Relaxed point defects in AcBiOTe2 (P4/nmm)

Each is one defect in a periodic cell, named by the atoms that it adds and removes. Nearby atoms may have rearranged, and its site needn't be the most stable one. Unless it was free, the lattice is the bulk crystal's, which may come from another functional.

One O vacancy (Ac10Bi10O9Te20, charge +2), loosely relaxed in r2SCAN:
49
Lattice="-4.3757 -8.7515 0 -8.7515 4.3757 0 4.3757 0 -16.1133" pbc="T T T"
O -1.136 -7.617 -16.064
O -1.051 -3.323 -16.061
Ac 1.149 -3.288 -14.875
Ac -3.285 1.092 -14.88
Ac 1.035 1.098 -14.875
Ac -7.864 -3.274 -14.738
Ac -3.079 -3.292 -14.737
Te -5.485 -5.407 -13.146
Te -5.453 -1.164 -13.137
Te -5.499 3.244 -13.051
Te -1.094 -5.484 -13.002
Te -1.059 -1.067 -13.045
Bi -5.483 -5.457 -10.262
Bi -5.47 -1.102 -10.254
Bi -1.1 -1.092 -10.159
Bi -5.487 3.314 -10.169
Bi -1.097 -5.474 -10.113
Te -3.282 1.087 -9.671
Te -3.29 -7.654 -9.611
Te -7.639 -3.284 -9.62
Te -3.282 -3.295 -9.635
Te -7.64 1.084 -9.636
Te -5.478 -5.468 -6.479
Te -1.099 -5.474 -6.483
Te -5.483 -1.101 -6.505
Te -1.096 -1.085 -6.49
Te -5.482 3.3 -6.491
Bi -3.272 -3.285 -5.953
Bi -7.646 1.084 -6.011
Bi -3.292 1.082 -5.965
Bi -3.28 -7.655 -5.862
Bi -7.645 -3.307 -5.864
Te -3.321 -3.237 -3.076
Te -7.656 1.107 -3.124
Te -3.259 1.067 -3.082
Te -3.219 -7.635 -2.978
Te -7.715 -3.297 -2.984
Ac -9.857 -5.675 -1.382
Ac -9.836 -0.893 -1.379
Ac -5.471 -5.471 -1.241
Ac -5.473 -1.153 -1.248
Ac -1.091 -1.039 -1.248
O -9.802 1.137 -0.057
O -5.51 1.051 -0.058
O -3.173 -5.569 -0.008
O -7.774 -5.376 -0.013
O -7.759 -1.213 0
O -3.286 -1.096 -0.005
O -7.565 3.389 -0.001

One Te vacancy (Ac10Bi10O10Te19, charge +2), relaxed in r2SCAN:
49
Lattice="-4.3757 -8.7515 0 -8.7515 4.3757 0 4.3757 0 -16.1133" pbc="T T T"
O -1.071 -7.661 -16.074
O 1.089 -5.473 -16.065
O 1.093 -1.073 -16.081
O -5.493 1.1 -16.083
O -1.093 1.094 -16.059
O -3.289 3.26 -16.078
Ac -3.282 -3.284 -14.872
Ac -7.645 -3.301 -14.837
Ac 1.074 -3.264 -14.835
Ac -3.302 1.076 -14.833
Ac 1.109 1.109 -14.829
Te -5.48 -1.101 -13.058
Te -5.465 -5.482 -13.03
Te -1.087 -5.473 -13.026
Te -1.103 -1.093 -13.037
Te -5.468 3.268 -13.043
Bi -5.375 -5.559 -10.182
Bi -1.189 -5.376 -10.176
Bi -1.095 -1.092 -10.191
Bi -5.431 -1.011 -10.22
Bi -5.509 3.204 -10.205
Te -7.652 -3.283 -9.805
Te -3.256 -7.687 -9.589
Te -3.298 -3.252 -9.587
Te -7.667 1.076 -9.581
Te -3.259 1.106 -9.583
Bi -7.649 -3.286 -6.8
Te -5.47 -5.454 -6.497
Te -1.103 -5.473 -6.486
Te -5.471 -1.068 -6.531
Te -5.473 3.265 -6.522
Te -1.095 -1.087 -6.447
Bi -3.204 -7.719 -5.918
Bi -3.34 -3.236 -5.921
Bi -7.7 1.047 -5.901
Bi -3.22 1.121 -5.902
Te -3.132 -7.676 -3.059
Te -3.434 -3.251 -3.06
Te -7.691 0.976 -3.042
Te -3.26 1.221 -3.044
Ac -9.886 -5.518 -1.165
Ac -5.426 -5.508 -1.169
Ac -9.891 -1.057 -1.168
Ac -1.096 -1.095 -1.206
Ac -5.432 -1.047 -1.167
O -7.651 -5.46 -0.028
O -9.832 -3.289 -0.021
O -5.485 -3.276 -0.025
O -7.669 -1.107 -0.029

One Ac vacancy (Ac9Bi10O10Te20, charge -3), loosely relaxed in r2SCAN:
49
Lattice="-4.3757 -8.7515 0 -8.7515 4.3757 0 4.3757 0 -16.1133" pbc="T T T"
O -1.156 -3.244 -16.062
O 1.056 -1.155 -16.073
O -3.254 -1.038 -16.07
O -1.037 1.056 -16.065
O -3.289 -5.472 -16.019
O -5.471 1.095 -16.018
Ac -3.323 -3.273 -14.867
Ac 1.079 -3.318 -14.867
Ac -3.274 1.127 -14.865
Ac 1.123 1.079 -14.866
Te -1.039 -5.548 -13.072
Te -5.518 -5.421 -13.06
Te -5.521 -1.145 -13.077
Te -5.431 3.309 -13.072
Te -1.088 -1.102 -12.992
Bi -5.477 -5.477 -10.264
Bi -1.09 -5.461 -10.272
Bi -5.466 -1.097 -10.278
Bi -5.477 3.281 -10.27
Bi -1.094 -1.095 -10.164
Te -3.256 -7.676 -9.608
Te -7.653 -3.287 -9.618
Te -3.293 -3.277 -9.627
Te -7.661 1.084 -9.617
Te -3.268 1.091 -9.618
Te -5.468 -5.468 -6.481
Te -1.109 -5.466 -6.486
Te -5.479 -1.089 -6.503
Te -1.094 -1.088 -6.469
Te -5.48 3.291 -6.475
Bi -3.281 -7.658 -5.889
Bi -7.641 -3.289 -5.91
Bi -3.277 -3.264 -5.898
Bi -7.66 1.069 -5.898
Bi -3.301 1.102 -5.901
Te -3.285 -7.648 -3.06
Te -7.654 -3.276 -3.09
Te -3.284 -3.258 -3.082
Te -7.663 1.087 -3.078
Te -3.293 1.102 -3.082
Ac -5.474 -1.095 -1.161
Ac -5.455 -5.518 -1.133
Ac -9.867 -5.423 -1.134
Ac -9.895 -1.116 -1.133
Ac -1.049 -1.07 -1.132
O -5.755 -7.675 -0.184
O -3.309 -5.183 -0.198
O -9.567 -3.263 -0.188
O -7.639 2.992 -0.196

One Ac vacancy (Ac9Bi10O10Te20, charge -2, atomic moments summing to 0.6 μB), relaxed in r2SCAN:
49
Lattice="-4.3757 -8.7515 0 -8.7515 4.3757 0 4.3757 0 -16.1133" pbc="T T T"
O -1.146 -3.243 -16.068
O 1.057 -1.147 -16.084
O -3.253 -1.045 -16.081
O -1.044 1.055 -16.068
O -3.288 -5.473 -16.02
O -5.47 1.094 -16.022
Ac -3.312 -3.269 -14.888
Ac 1.082 -3.303 -14.89
Ac -3.276 1.112 -14.886
Ac 1.116 1.075 -14.887
Te -5.61 -1.174 -13.063
Te -5.354 3.329 -13.054
Te -1.038 -5.566 -13.042
Te -5.518 -5.402 -13.038
Te -1.094 -1.102 -12.989
Bi -5.479 -5.483 -10.202
Bi -1.09 -5.455 -10.208
Bi -5.472 -1.101 -10.244
Bi -5.473 3.289 -10.233
Bi -1.094 -1.092 -10.134
Te -3.256 -7.663 -9.624
Te -7.65 -3.286 -9.611
Te -3.292 -3.287 -9.647
Te -7.649 1.084 -9.64
Te -3.28 1.092 -9.643
Te -5.47 -5.471 -6.494
Te -1.11 -5.465 -6.502
Te -5.481 -1.09 -6.519
Te -1.099 -1.09 -6.484
Te -5.483 3.288 -6.494
Bi -3.282 -7.66 -5.89
Bi -7.642 -3.292 -5.907
Bi -3.279 -3.265 -5.902
Bi -7.659 1.072 -5.903
Bi -3.304 1.101 -5.903
Te -3.282 -7.643 -3.06
Te -7.649 -3.278 -3.081
Te -3.282 -3.253 -3.076
Te -7.66 1.09 -3.076
Te -3.294 1.107 -3.078
Ac -9.898 -1.12 -1.151
Ac -5.473 -1.095 -1.186
Ac -5.448 -5.521 -1.144
Ac -9.871 -5.421 -1.146
Ac -1.044 -1.067 -1.149
O -5.751 -7.676 -0.178
O -3.305 -5.187 -0.187
O -9.569 -3.263 -0.181
O -7.64 2.993 -0.186

One Bi vacancy (Ac10Bi9O10Te20, charge -3), loosely relaxed in r2SCAN:
49
Lattice="-4.3757 -8.7515 0 -8.7515 4.3757 0 4.3757 0 -16.1133" pbc="T T T"
O -3.284 -5.507 -16.064
O -5.496 -3.279 -16.068
O -1.056 -3.29 -16.065
O -3.275 -1.064 -16.068
Ac -7.672 -3.27 -14.919
Ac -3.281 -3.285 -14.933
Ac 1.12 -3.303 -14.92
Ac -3.268 1.109 -14.916
Ac 1.086 1.071 -14.917
Te -5.457 -5.472 -13.015
Te -1.098 -5.479 -13.02
Te -5.462 -1.121 -13.014
Te -1.09 -1.117 -13.038
Te -5.455 3.274 -13.01
Bi -1.096 -1.09 -10.154
Bi -1.081 -5.482 -10.123
Bi -5.494 -5.443 -10.119
Bi -5.482 -1.098 -10.101
Bi -5.464 3.297 -10.085
Te -3.275 -7.659 -9.626
Te -3.278 -3.285 -9.626
Te -7.663 1.092 -9.644
Te -3.266 1.088 -9.637
Te -7.655 -3.282 -9.477
Te -5.448 -5.527 -6.465
Te -1.11 -5.414 -6.465
Te -5.512 -1.104 -6.537
Te -1.091 -1.093 -6.504
Te -5.417 3.296 -6.545
Bi -3.345 -7.588 -5.98
Bi -3.204 -3.363 -5.977
Bi -7.515 1.117 -6.005
Bi -3.404 1.06 -5.999
Te -3.327 -7.62 -3.064
Te -3.231 -3.309 -3.057
Te -7.624 1.144 -3.074
Te -3.317 1.05 -3.068
Te -7.655 -3.283 -2.949
Ac -9.805 -5.438 -1.289
Ac -5.506 -5.438 -1.292
Ac -9.798 -1.132 -1.295
Ac -5.499 -1.134 -1.29
Ac -1.088 -1.097 -1.273
O -5.48 -7.662 -0.018
O -3.28 -5.474 -0.021
O -3.276 -1.116 -0.019
O -9.821 1.095 -0.02
O -5.463 1.091 -0.01
O -7.659 3.292 -0.019

One Bi vacancy (Ac10Bi9O10Te20, charge -1, atomic moments summing to 1.2 μB), loosely relaxed in r2SCAN:
49
Lattice="-4.3757 -8.7515 0 -8.7515 4.3757 0 4.3757 0 -16.1133" pbc="T T T"
O -1.087 -7.656 -16.107
O -3.282 -5.475 -16.108
O 1.091 -5.471 -16.1
O -5.479 -3.283 -16.1
O -1.085 -3.276 -16.101
O -3.287 -1.085 -16.101
O -5.471 1.101 -16.107
O -1.095 1.098 -16.089
Ac -7.659 -3.286 -14.856
Ac -3.287 -3.281 -14.871
Ac 1.099 -3.281 -14.86
Ac -3.296 1.094 -14.854
Ac 1.1 1.094 -14.862
Te -5.465 -5.478 -13.023
Te -1.091 -5.477 -13.019
Te -5.474 -1.119 -12.994
Te -1.096 -1.108 -13.031
Te -5.463 3.282 -12.998
Bi -1.068 -5.498 -10.117
Bi -5.5 -5.437 -10.116
Bi -5.481 -1.111 -10.082
Bi -1.092 -1.092 -10.142
Bi -5.461 3.304 -10.081
Te -3.269 -7.666 -9.608
Te -3.261 -3.295 -9.613
Te -7.652 1.082 -9.63
Te -3.258 1.075 -9.628
Te -7.641 -3.292 -9.432
Te -5.458 -5.532 -6.471
Te -1.071 -5.451 -6.451
Te -5.493 -1.12 -6.509
Te -1.084 -1.102 -6.487
Te -5.423 3.282 -6.516
Bi -3.168 -3.391 -6.054
Bi -7.501 1.109 -6.078
Bi -3.409 1.059 -6.077
Bi -3.365 -7.577 -6.05
Te -7.654 -3.264 -3.446
Te -3.207 -7.655 -3.084
Te -3.363 -3.252 -3.088
Te -7.668 0.995 -3.096
Te -3.277 1.228 -3.104
Ac -9.854 -5.478 -1.216
Ac -5.457 -5.468 -1.217
Ac -9.847 -1.094 -1.222
Ac -5.468 -1.083 -1.217
Ac -1.092 -1.094 -1.233
O -3.281 -1.092 -0.002
O -7.666 3.275 0.001

One Bi vacancy (Ac10Bi9O10Te20, charge -2, atomic moments summing to 0.6 μB), loosely relaxed in r2SCAN:
49
Lattice="-4.3757 -8.7515 0 -8.7515 4.3757 0 4.3757 0 -16.1133" pbc="T T T"
O -3.278 -5.504 -16.067
O -5.482 -3.284 -16.089
O -1.073 -3.285 -16.088
O -3.281 -1.067 -16.072
O -1.087 1.092 -16.076
Ac -7.659 -3.283 -14.889
Ac -3.283 -3.285 -14.905
Ac 1.103 -3.291 -14.89
Ac -3.287 1.107 -14.873
Ac 1.105 1.075 -14.872
Te -5.458 -5.475 -13.017
Te -1.094 -5.478 -13.015
Te -5.462 -1.12 -13.019
Te -1.092 -1.117 -13.038
Te -5.459 3.273 -13.007
Bi -1.094 -1.089 -10.155
Bi -1.076 -5.486 -10.126
Bi -5.497 -5.443 -10.123
Bi -5.485 -1.1 -10.104
Bi -5.46 3.297 -10.092
Te -3.271 -7.66 -9.625
Te -3.278 -3.283 -9.628
Te -7.664 1.094 -9.636
Te -3.266 1.086 -9.633
Te -7.658 -3.281 -9.473
Te -5.443 -5.513 -6.47
Te -1.105 -5.421 -6.471
Te -5.521 -1.103 -6.536
Te -1.09 -1.094 -6.486
Te -5.407 3.296 -6.536
Bi -3.34 -7.588 -6.034
Bi -3.207 -3.363 -6.031
Bi -7.514 1.125 -6.018
Bi -3.403 1.057 -6.017
Te -7.65 -3.282 -3.197
Te -3.207 -7.638 -3.097
Te -3.361 -3.293 -3.093
Te -7.648 1.125 -3.082
Te -3.289 1.067 -3.077
Ac -1.089 -1.098 -1.259
Ac -9.817 -5.48 -1.236
Ac -5.49 -5.47 -1.245
Ac -9.816 -1.103 -1.248
Ac -5.486 -1.088 -1.236
O -5.466 -7.672 -0.004
O -3.281 -5.475 0
O -3.279 -1.105 -0.007
O -9.837 1.103 -0.005
O -7.657 3.281 -0.009

One interstitial O atom (Ac10Bi10O11Te20, charge -2), loosely relaxed in r2SCAN:
51
Lattice="-4.3757 -8.7515 0 -8.7515 4.3757 0 4.3757 0 -16.1133" pbc="T T T"
O -3.076 -5.494 -16.11
O 1.272 -5.481 -16.051
O -5.279 -3.292 -16.099
O -0.888 -3.287 -16.1
O -3.09 3.304 -16.093
O -0.868 -7.67 -16.042
Ac -3.076 -3.286 -14.888
Ac 1.295 -3.266 -14.864
Ac -3.051 1.12 -14.908
Ac 1.319 1.056 -14.871
Ac -7.379 -3.299 -14.66
Te -5.127 -0.931 -13.299
Te -5.123 -5.668 -13.224
Te -0.939 -1.125 -13.067
Te -0.901 -5.472 -13.014
Te -5.322 3.302 -12.969
O -6.732 -3.297 -11.822
Bi -6.048 -1.562 -10.687
Bi -6.139 -5.033 -10.628
Bi -1.459 -5.4 -10.172
Bi -1.377 -1.01 -10.212
Bi -5.817 3.255 -10.087
Te -3.612 1.099 -9.657
Te -3.642 -7.663 -9.612
Te 0.722 -3.278 -9.596
Te -3.728 -3.239 -9.632
Te -8.335 -3.177 -9.069
Te -5.615 -5.444 -6.556
Te -1.277 -5.409 -6.455
Te -5.622 -1.09 -6.502
Te -1.24 -1.088 -6.503
Te -5.624 3.269 -6.447
Bi -3.315 -7.699 -5.96
Bi -3.289 1.056 -5.991
Bi -3.297 -3.313 -5.86
Bi -7.649 1.039 -5.91
Bi -7.653 -3.335 -5.825
Te -3.116 -7.65 -3.072
Te -3.124 1.109 -3.093
Te -7.484 -3.286 -2.968
Te -3.122 -3.287 -3.022
Te -7.51 1.089 -3.039
Ac -9.651 -5.461 -1.194
Ac -5.249 -5.511 -1.161
Ac -9.676 -1.103 -1.162
Ac -5.27 -1.098 -1.233
Ac -0.875 -1.061 -1.194
O -7.454 -1.095 -0.029
O -3.09 -1.101 -0.003
O -9.658 1.13 -0.019
O -5.26 1.077 -0.044

One interstitial Te atom (Ac10Bi10O10Te21, charge -2), relaxed in r2SCAN:
51
Lattice="-4.3757 -8.7515 0 -8.7515 4.3757 0 4.3757 0 -16.1133" pbc="T T T"
O -1.077 -7.661 -16.069
O -3.256 -5.477 -16.067
O 1.091 -5.488 -16.076
O -5.466 -3.291 -16.076
O -1.096 -3.286 -16.063
O -3.266 -1.098 -16.092
O 1.092 -1.098 -16.077
O -5.464 1.099 -16.09
O -1.081 1.074 -16.097
O -3.288 3.274 -16.078
Ac 1.093 -3.286 -14.87
Ac -3.275 1.085 -14.868
Ac 1.106 1.084 -14.862
Ac -7.648 -3.303 -14.81
Ac -3.277 -3.282 -14.821
Te -5.488 -5.543 -13.203
Te -5.441 -1.046 -13.199
Te -1.088 -5.476 -13.105
Te -1.02 -1.034 -13.065
Te -5.532 3.197 -13.07
Te -7.713 -3.283 -10.992
Te -3.23 -3.293 -10.977
Bi -5.51 -5.515 -10.267
Bi -5.463 -1.028 -10.262
Bi -1.102 -5.459 -10.243
Bi -1.114 -1.139 -10.191
Bi -5.466 3.344 -10.198
Te -3.284 -7.664 -9.644
Te -7.667 1.11 -9.628
Te -3.289 1.096 -9.507
Te -5.461 -3.272 -8.135
Te -1.11 -5.445 -6.398
Te -1.184 -1.088 -6.423
Te -5.384 3.301 -6.435
Te -5.341 -5.683 -6.024
Te -5.607 -0.864 -6.037
Bi -3.27 -7.753 -5.812
Bi -3.286 -3.351 -5.794
Bi -7.664 -3.19 -5.812
Bi -3.277 1.101 -5.777
Bi -7.67 1.21 -5.802
Te -3.234 -7.696 -2.942
Te -7.644 -3.314 -2.923
Te -3.266 -3.27 -2.903
Te -7.691 1.127 -2.935
Te -3.277 1.094 -2.912
Ac -9.836 -5.469 -1.161
Ac -5.458 -5.476 -1.182
Ac -9.843 -1.111 -1.161
Ac -5.469 -1.107 -1.197
Ac -1.084 -1.094 -1.186

One interstitial Ac atom (Ac11Bi10O10Te20, charge +3), loosely relaxed in r2SCAN:
51
Lattice="-4.3757 -8.7515 0 -8.7515 4.3757 0 4.3757 0 -16.1133" pbc="T T T"
Ac -7.657 -3.293 -15.415
Ac -3.299 -3.297 -15.004
Ac 1.083 -3.31 -15.001
Ac -3.283 1.091 -14.994
Ac 1.112 1.067 -14.994
Te -1.104 -1.138 -13.125
Te -5.496 -1.151 -12.96
Te -5.408 -5.544 -12.934
Te -1.088 -5.519 -12.95
Te -5.505 3.165 -12.944
Ac -7.68 -3.414 -12.053
Bi -1.091 -1.108 -10.321
Bi -5.447 -1.001 -9.975
Bi -5.312 -5.575 -9.903
Bi -1.22 -5.408 -9.949
Bi -5.493 3.109 -9.903
Te -3.263 -3.222 -9.565
Te -7.693 1.088 -9.565
Te -3.221 1.107 -9.561
Te -3.259 -7.701 -9.538
Te -7.623 -3.204 -9.043
Te -5.464 -5.45 -6.469
Te -1.1 -5.449 -6.464
Te -5.471 -1.06 -6.482
Te -1.096 -1.069 -6.545
Te -5.466 3.296 -6.481
Bi -3.251 -3.26 -5.958
Bi -7.668 1.119 -5.951
Bi -3.301 -7.666 -5.925
Bi -3.264 1.062 -5.948
Bi -7.644 -3.269 -5.775
Te -3.272 -7.668 -3.092
Te -3.318 -3.289 -3.127
Te -7.639 1.089 -3.121
Te -3.28 1.073 -3.118
Te -7.671 -3.269 -2.981
Ac -9.8 -5.545 -1.382
Ac -5.518 -5.444 -1.389
Ac -1.142 -1.161 -1.403
Ac -9.803 -1.043 -1.389
Ac -5.465 -1.101 -1.299
O -5.504 -7.679 -0.184
O -3.29 -5.45 -0.186
O -9.811 -3.289 -0.175
O -7.657 3.221 -0.181
O -7.657 -5.496 -0.064
O -5.482 -3.3 -0.054
O -7.666 -1.088 -0.054
O -3.279 -1.129 -0.066
O -9.847 1.083 -0.07
O -5.452 1.08 -0.049

One interstitial Ac atom (Ac11Bi10O10Te20, charge +2, atomic moments summing to 0.7 μB), loosely relaxed in r2SCAN:
51
Lattice="-4.3757 -8.7515 0 -8.7515 4.3757 0 4.3757 0 -16.1133" pbc="T T T"
Ac -7.66 -3.301 -15.386
Ac -3.298 -3.295 -14.983
Ac 1.082 -3.31 -14.973
Ac -3.281 1.086 -14.971
Ac 1.113 1.057 -14.974
Te -1.106 -1.13 -13.125
Te -5.4 -5.533 -12.975
Te -1.081 -5.541 -12.963
Te -5.504 -1.152 -12.962
Te -5.487 3.191 -12.953
Ac -7.654 -3.417 -12.019
Bi -1.104 -1.09 -10.282
Bi -5.33 -5.52 -9.937
Bi -1.221 -5.422 -9.947
Bi -5.408 -0.98 -9.932
Bi -5.559 3.153 -9.862
Te -3.262 -7.725 -9.588
Te -3.274 -3.22 -9.599
Te -7.691 1.074 -9.615
Te -3.201 1.107 -9.638
Te -7.665 -3.171 -9.02
Te -5.461 -5.453 -6.48
Te -1.098 -5.455 -6.457
Te -5.462 -1.069 -6.466
Te -1.086 -1.079 -6.536
Te -5.461 3.291 -6.467
Bi -3.243 -3.268 -5.974
Bi -7.662 1.107 -5.977
Bi -3.255 1.063 -5.981
Bi -3.301 -7.666 -5.943
Bi -7.636 -3.278 -5.771
Te -3.272 -7.668 -3.099
Te -3.321 -3.291 -3.131
Te -7.644 1.084 -3.133
Te -3.278 1.077 -3.136
Te -7.669 -3.272 -2.973
Ac -9.802 -5.547 -1.368
Ac -5.517 -5.448 -1.374
Ac -1.142 -1.165 -1.392
Ac -9.808 -1.047 -1.373
Ac -5.465 -1.104 -1.289
O -5.503 -7.684 -0.182
O -3.293 -5.453 -0.175
O -9.813 -3.293 -0.168
O -7.657 3.217 -0.177
O -7.657 -5.5 -0.06
O -5.481 -3.302 -0.05
O -7.667 -1.089 -0.054
O -3.279 -1.134 -0.068
O -9.848 1.08 -0.066
O -5.452 1.076 -0.051

One interstitial Bi atom (Ac10Bi11O10Te20, charge +5), relaxed in r2SCAN:
51
Lattice="-4.3757 -8.7515 0 -8.7515 4.3757 0 4.3757 0 -16.1133" pbc="T T T"
Ac -7.812 -3.387 -15.324
Ac -3.358 1.112 -15.193
Ac -3.358 -3.321 -15.118
Ac 1 -3.329 -15.13
Ac 1.043 1.067 -15.105
Te -5.641 3.147 -13.211
Te -0.757 -5.651 -12.954
Te -5.609 -5.32 -12.877
Te -1.524 -1.142 -12.784
Te -4.291 -0.8 -12.537
Bi -6.65 -2.661 -12.154
Bi -5.429 3.193 -10.397
Bi -1.012 -5.404 -10.012
Bi -5.229 -5.556 -9.767
Te -3.098 -7.697 -9.659
Bi -1.058 -1.025 -9.706
Te -3.146 -3.295 -9.581
Te -7.498 1.071 -9.647
Te -3.158 1.168 -9.454
Te -7.521 -3.341 -9.428
Bi -5.316 -0.993 -9.146
Te -5.376 3.294 -6.666
Te -5.351 -5.452 -6.551
Te -9.704 -1.106 -6.579
Te -1.012 -1.055 -6.483
Te -5.358 -1.089 -6.19
Bi -3.164 -7.662 -5.999
Bi -3.122 -3.359 -6.004
Bi -7.622 1.171 -6.002
Bi -3.237 1.205 -5.953
Bi -7.646 -3.329 -5.903
Te -3.344 -7.694 -3.193
Te -3.38 -3.336 -3.197
Te -7.715 1.069 -3.197
Te -3.35 1.087 -3.153
Te -7.72 -3.299 -3.122
Ac -9.882 -5.51 -1.466
Ac -5.56 -5.485 -1.456
Ac -1.232 -1.17 -1.508
Ac -9.918 -1.125 -1.439
Ac -5.541 -1.111 -1.404
O -7.755 3.229 -0.306
O -5.599 -7.709 -0.247
O -3.363 -5.509 -0.183
O -9.905 -3.324 -0.165
O -7.731 -1.119 -0.169
O -9.945 1.05 -0.176
O -7.711 -5.504 -0.135
O -5.545 -3.311 -0.149
O -3.379 -1.127 -0.14
O -5.509 1.087 -0.136

One interstitial Bi atom (Ac10Bi11O10Te20, charge +3), loosely relaxed in r2SCAN:
51
Lattice="-4.3757 -8.7515 0 -8.7515 4.3757 0 4.3757 0 -16.1133" pbc="T T T"
Ac -7.655 -3.275 -15.348
Ac -3.296 -3.273 -14.989
Ac 1.082 -3.303 -14.986
Ac -3.275 1.108 -14.976
Ac 1.115 1.075 -14.986
Te -1.081 -1.113 -13.104
Te -1.094 -5.594 -12.93
Te -5.435 -5.426 -12.871
Te -5.519 -1.16 -12.929
Te -5.427 3.259 -12.852
Bi -7.658 -3.4 -12.127
Bi -1.068 -1.128 -10.284
Bi -1.236 -5.441 -9.989
Bi -5.434 -1.005 -9.994
Bi -5.338 -5.564 -9.882
Bi -5.489 3.106 -9.863
Te -7.705 1.051 -9.555
Te -3.23 1.059 -9.551
Te -3.288 -7.731 -9.528
Te -3.262 -3.255 -9.549
Te -7.658 -3.306 -9.261
Te -5.479 -5.474 -6.48
Te -1.096 -5.492 -6.495
Te -5.482 -1.108 -6.511
Te -1.093 -1.104 -6.541
Te -5.465 3.266 -6.474
Bi -3.259 -3.277 -5.959
Bi -3.297 -7.678 -5.925
Bi -3.264 1.037 -5.948
Bi -7.676 1.096 -5.945
Bi -7.652 -3.281 -5.834
Te -3.27 -7.654 -3.088
Te -3.318 -3.282 -3.123
Te -7.639 1.096 -3.113
Te -3.28 1.083 -3.113
Te -7.67 -3.248 -3.037
Ac -9.803 -5.52 -1.366
Ac -5.514 -5.436 -1.376
Ac -1.131 -1.143 -1.381
Ac -9.806 -1.033 -1.372
Ac -5.461 -1.088 -1.294
O -5.508 -7.669 -0.158
O -3.291 -5.428 -0.161
O -9.8 -3.271 -0.156
O -7.652 3.237 -0.153
O -7.657 -5.476 -0.051
O -5.479 -3.288 -0.049
O -7.661 -1.074 -0.049
O -3.275 -1.116 -0.048
O -9.844 1.097 -0.042
O -5.453 1.095 -0.037

One interstitial Bi atom (Ac10Bi11O10Te20, charge +4, atomic moments summing to 0.6 μB), loosely relaxed in r2SCAN:
51
Lattice="-4.3757 -8.7515 0 -8.7515 4.3757 0 4.3757 0 -16.1133" pbc="T T T"
Ac -7.782 -3.372 -15.348
Ac -3.346 -3.314 -15.068
Ac 1.029 -3.316 -15.065
Ac -3.34 1.092 -15.108
Ac 1.054 1.055 -15.079
Te -5.51 3.258 -13.144
Te -0.919 -5.582 -12.958
Te -1.269 -1.057 -12.998
Te -5.467 -5.393 -12.894
Te -4.77 -1.005 -12.57
Bi -6.961 -2.84 -12.196
Bi -5.411 3.188 -10.307
Bi -1.051 -0.999 -10.089
Bi -1.024 -5.409 -10.015
Bi -5.175 -5.522 -9.881
Te -3.091 -7.703 -9.597
Te -3.104 -3.253 -9.572
Te -7.519 1.101 -9.633
Te -3.105 1.181 -9.496
Te -7.452 -3.302 -9.348
Bi -5.289 -0.944 -9.308
Te -0.99 -5.487 -6.555
Te -1.035 -1.058 -6.57
Te -5.382 3.283 -6.6
Te -5.375 -5.45 -6.547
Te -5.38 -1.075 -6.288
Bi -3.226 -7.678 -5.976
Bi -3.167 -3.331 -6.005
Bi -7.675 1.174 -6.002
Bi -3.238 1.154 -5.951
Bi -7.654 -3.322 -5.877
Te -3.328 -7.682 -3.154
Te -3.365 -3.333 -3.182
Te -7.695 1.069 -3.185
Te -7.711 -3.298 -3.088
Te -3.33 1.084 -3.136
Ac -1.204 -1.183 -1.483
Ac -9.865 -5.523 -1.442
Ac -5.549 -5.471 -1.428
Ac -9.895 -1.107 -1.412
Ac -5.526 -1.121 -1.374
O -7.731 3.204 -0.256
O -5.58 -7.712 -0.229
O -3.348 -5.485 -0.163
O -9.88 -3.32 -0.162
O -7.701 -5.498 -0.112
O -5.53 -3.307 -0.107
O -7.716 -1.113 -0.124
O -3.351 -1.143 -0.124
O -9.916 1.053 -0.13
O -5.502 1.077 -0.119

One interstitial Bi atom (Ac10Bi11O10Te20, charge +2, atomic moments summing to 0.7 μB), loosely relaxed in r2SCAN:
51
Lattice="-4.3757 -8.7515 0 -8.7515 4.3757 0 4.3757 0 -16.1133" pbc="T T T"
Ac -7.654 -3.282 -15.33
Ac -3.295 -3.272 -14.967
Ac 1.078 -3.304 -14.963
Ac -3.271 1.106 -14.957
Ac 1.114 1.07 -14.963
Te -1.084 -1.109 -13.104
Te -1.103 -5.593 -12.936
Te -5.434 -5.418 -12.899
Te -5.527 -1.15 -12.923
Te -5.409 3.267 -12.867
Bi -7.656 -3.365 -12.111
Bi -1.085 -1.118 -10.25
Bi -1.229 -5.464 -9.957
Bi -5.337 -5.532 -9.893
Bi -5.407 -1.009 -9.942
Bi -5.534 3.132 -9.849
Te -3.29 -7.735 -9.564
Te -3.261 -3.257 -9.594
Te -7.694 1.044 -9.615
Te -3.233 1.069 -9.612
Te -7.657 -3.309 -9.257
Te -5.472 -5.477 -6.472
Te -1.095 -5.493 -6.485
Te -5.477 -1.11 -6.496
Te -1.09 -1.109 -6.527
Te -5.464 3.265 -6.463
Bi -3.254 -3.281 -5.982
Bi -3.262 1.043 -5.98
Bi -7.672 1.09 -5.98
Bi -3.297 -7.684 -5.942
Bi -7.647 -3.29 -5.845
Te -3.273 -7.656 -3.091
Te -3.317 -3.284 -3.13
Te -7.643 1.093 -3.128
Te -3.281 1.084 -3.128
Te -7.67 -3.254 -3.039
Ac -9.802 -5.525 -1.357
Ac -5.515 -5.44 -1.362
Ac -1.133 -1.148 -1.37
Ac -9.808 -1.034 -1.359
Ac -5.461 -1.09 -1.285
O -5.508 -7.674 -0.154
O -3.293 -5.431 -0.153
O -9.8 -3.274 -0.152
O -7.651 3.234 -0.151
O -7.657 -5.479 -0.044
O -5.48 -3.29 -0.046
O -7.662 -1.074 -0.045
O -3.276 -1.119 -0.046
O -9.844 1.095 -0.034
O -5.452 1.094 -0.037
